Relaxed point defects in Ba2NdCu3O6 (P4/mmm)

Each is one defect in a periodic cell, named by the atoms that it adds and removes. Nearby atoms may have rearranged, and its site needn't be the most stable one. Unless it was free, the lattice is the bulk crystal's, which may come from another functional.

One interstitial O atom (Ba4Cu6Nd2O13), relaxed in r2SCAN with the lattice free:
25
Lattice="-3.9332 3.8722 0 0 -7.7444 0 0.0001 -19.361 11.8526" pbc="T T T"
Cu -3.835 -3.874 0.045
O -1.959 -3.874 0.045
Cu -0.083 -3.874 0.045
O -0.159 -7.747 1.833
O -3.759 -0.002 1.833
Ba -1.959 -5.755 2.281
Ba -1.959 -1.994 2.281
Cu -3.913 -7.747 4.255
Cu -0.004 -7.747 4.255
O -1.959 -11.619 4.41
O -3.926 -9.683 4.443
O -3.926 -5.81 4.443
O -1.959 -7.747 4.459
Nd -1.959 -13.555 5.971
Nd -1.959 -9.683 5.971
O -1.959 -15.491 7.533
O -3.926 -13.555 7.499
O -1.959 -11.619 7.484
O -3.926 -9.683 7.499
Cu -0.004 -19.363 7.688
Cu -3.913 -11.619 7.688
Ba -1.959 -21.355 9.661
Ba -1.959 -17.371 9.661
O -3.759 -19.363 10.11
O -0.159 -19.363 10.11
